Relaxed surfaces of Pd9InSb2Au2Hg2 (Cmmm)

Miller indices refer to the conventional cell with roughly a = 4.1 Å, b = 33.7 Å, c = 4.1 Å. A slab's termination, or an adsorbate's site, needn't be the most stable one. Unless it was free, the lattice is the bulk crystal's, which may come from another functional.

A (010) slab (2 Au, 2 Hg, 1 In, 9 Pd and 2 Sb atoms), relaxed in RPBE:
16
Lattice="4.1626 0 0 0 4.2362 0 0 0 29.2418" pbc="T T F"
Hg 2.081 2.118 7.107
Au 0 0 7.315
Pd 2.081 0 9.273
Pd 0 2.118 9.301
Sb 0 0 10.956
Pd 0 2.118 12.639
Pd 2.081 0 12.652
Pd 0 0 14.621
In 2.081 2.118 14.621
Pd 2.081 0 16.59
Pd 0 2.118 16.603
Sb 0 0 18.285
Pd 0 2.118 19.941
Pd 2.081 0 19.969
Au 0 0 21.927
Hg 2.081 2.118 22.135

A (010) slab with O added as an adsorbate (4 Au, 4 Hg, 2 In, 1 O, 18 Pd and 4 Sb atoms), relaxed in RPBE with the first 24 atoms held:
33
Lattice="4.1626 4.2362 0 -4.1626 4.2362 0 0 0 29.2418" pbc="T T F"
Hg -2.081 2.118 5.857
Hg 2.081 2.118 5.857
Au 0 0 6.065
Au 0 4.236 6.065
Pd -2.081 4.236 8.023
Pd 2.081 4.236 8.023
Pd 0 2.118 8.051
Pd 0 6.354 8.051
Sb 0 0 9.706
Sb 0 4.236 9.706
Pd 0 2.118 11.389
Pd -2.081 4.236 11.402
Pd 2.081 4.236 11.402
Pd 0 6.354 11.389
Pd 0 0 13.371
In -2.081 2.118 13.371
In 2.081 2.118 13.371
Pd 0 4.236 13.371
Pd -2.081 4.236 15.34
Pd 2.081 4.236 15.34
Pd 0 2.118 15.353
Pd 0 6.354 15.353
Sb 0 0 17.035
Sb 0 4.236 17.035
Pd 2.081 4.123 18.61
Pd -0.047 2.102 18.683
Pd 0.047 6.338 18.683
Pd -2.081 4.221 18.793
Au 0.167 4.212 20.701
Au 3.995 4.212 20.701
Hg -2.081 6.178 20.852
Hg -2.081 2.489 20.971
O 2.081 4.725 21.821

A (010) slab with O added as an adsorbate (4 Au, 4 Hg, 2 In, 1 O, 18 Pd and 4 Sb atoms), relaxed in RPBE with the first 24 atoms held:
33
Lattice="4.1626 4.2362 0 -4.1626 4.2362 0 0 0 29.2418" pbc="T T F"
Hg -2.081 2.118 5.857
Hg 2.081 2.118 5.857
Au 0 0 6.065
Au 0 4.236 6.065
Pd -2.081 4.236 8.023
Pd 2.081 4.236 8.023
Pd 0 2.118 8.051
Pd 0 6.354 8.051
Sb 0 0 9.706
Sb 0 4.236 9.706
Pd 0 2.118 11.389
Pd -2.081 4.236 11.402
Pd 2.081 4.236 11.402
Pd 0 6.354 11.389
Pd 0 0 13.371
In -2.081 2.118 13.371
In 2.081 2.118 13.371
Pd 0 4.236 13.371
Pd -2.081 4.236 15.34
Pd 2.081 4.236 15.34
Pd 0 2.118 15.353
Pd 0 6.354 15.353
Sb 0 0 17.035
Sb 0 4.236 17.035
Pd 0 6.349 18.614
Pd 0 2.13 18.658
Pd -2.094 4.217 18.746
Pd 2.094 4.217 18.746
Au 0 4.543 20.644
Au 0 7.973 20.776
Hg -1.831 2.188 20.984
Hg 1.831 2.188 20.984
O 0 1.279 21.969

A (010) slab with O added as an adsorbate (4 Au, 4 Hg, 2 In, 1 O, 18 Pd and 4 Sb atoms), relaxed in RPBE with the first 24 atoms held:
33
Lattice="4.1626 4.2362 0 -4.1626 4.2362 0 0 0 29.2418" pbc="T T F"
Hg -2.081 2.118 5.857
Hg 2.081 2.118 5.857
Au 0 0 6.065
Au 0 4.236 6.065
Pd -2.081 4.236 8.023
Pd 2.081 4.236 8.023
Pd 0 2.118 8.051
Pd 0 6.354 8.051
Sb 0 0 9.706
Sb 0 4.236 9.706
Pd 0 2.118 11.389
Pd -2.081 4.236 11.402
Pd 2.081 4.236 11.402
Pd 0 6.354 11.389
Pd 0 0 13.371
In -2.081 2.118 13.371
In 2.081 2.118 13.371
Pd 0 4.236 13.371
Pd -2.081 4.236 15.34
Pd 2.081 4.236 15.34
Pd 0 2.118 15.353
Pd 0 6.354 15.353
Sb 0 0 17.035
Sb 0 4.236 17.035
Pd -0.011 2.106 18.668
Pd -2.092 4.208 18.693
Pd 2.085 4.178 18.719
Pd -0.052 6.349 18.696
Au -0.007 4.218 20.611
Hg 2.085 6.336 20.777
Au -0.041 8.411 20.769
Hg -1.966 6.459 20.937
O -3.138 5.228 22.171

A (010) slab (4 Au, 4 Hg, 2 In, 18 Pd and 4 Sb atoms), relaxed in RPBE with the first 24 atoms held:
32
Lattice="4.1626 4.2362 0 -4.1626 4.2362 0 0 0 29.2418" pbc="T T F"
Hg -2.081 2.118 5.857
Hg 2.081 2.118 5.857
Au 0 0 6.065
Au 0 4.236 6.065
Pd -2.081 4.236 8.023
Pd 2.081 4.236 8.023
Pd 0 2.118 8.051
Pd 0 6.354 8.051
Sb 0 0 9.706
Sb 0 4.236 9.706
Pd 0 2.118 11.389
Pd -2.081 4.236 11.402
Pd 2.081 4.236 11.402
Pd 0 6.354 11.389
Pd 0 0 13.371
In -2.081 2.118 13.371
In 2.081 2.118 13.371
Pd 0 4.236 13.371
Pd -2.081 4.236 15.34
Pd 2.081 4.236 15.34
Pd 0 2.118 15.353
Pd 0 6.354 15.353
Sb 0 0 17.035
Sb 0 4.236 17.035
Pd 0.001 2.119 18.695
Pd -2.081 4.235 18.725
Pd 2.081 4.238 18.72
Pd -0.001 6.355 18.695
Au 0.003 4.235 20.677
Au 4.159 4.235 20.677
Hg -2.081 2.118 20.888
Hg -2.081 6.351 20.887

A (010) slab with O2H added as an adsorbate (4 Au, 1 H, 4 Hg, 2 In, 2 O, 18 Pd and 4 Sb atoms), relaxed in RPBE with the first 24 atoms held:
35
Lattice="4.1626 4.2362 0 -4.1626 4.2362 0 0 0 29.2418" pbc="T T F"
Hg -2.081 2.118 5.857
Hg 2.081 2.118 5.857
Au 0 0 6.065
Au 0 4.236 6.065
Pd -2.081 4.236 8.023
Pd 2.081 4.236 8.023
Pd 0 2.118 8.051
Pd 0 6.354 8.051
Sb 0 0 9.706
Sb 0 4.236 9.706
Pd 0 2.118 11.389
Pd -2.081 4.236 11.402
Pd 2.081 4.236 11.402
Pd 0 6.354 11.389
Pd 0 0 13.371
In -2.081 2.118 13.371
In 2.081 2.118 13.371
Pd 0 4.236 13.371
Pd -2.081 4.236 15.34
Pd 2.081 4.236 15.34
Pd 0 2.118 15.353
Pd 0 6.354 15.353
Sb 0 0 17.035
Sb 0 4.236 17.035
Pd -0.005 2.099 18.695
Pd -2.1 4.225 18.715
Pd 2.09 4.198 18.722
Pd -0.043 6.359 18.693
Au 0 4.239 20.639
Au 4.062 4.136 20.734
Hg 2.076 6.348 20.8
Hg 2.063 2.105 20.866
O -3.235 4.936 22.592
O 0.039 1.484 23.46
H -0.22 0.798 24.106
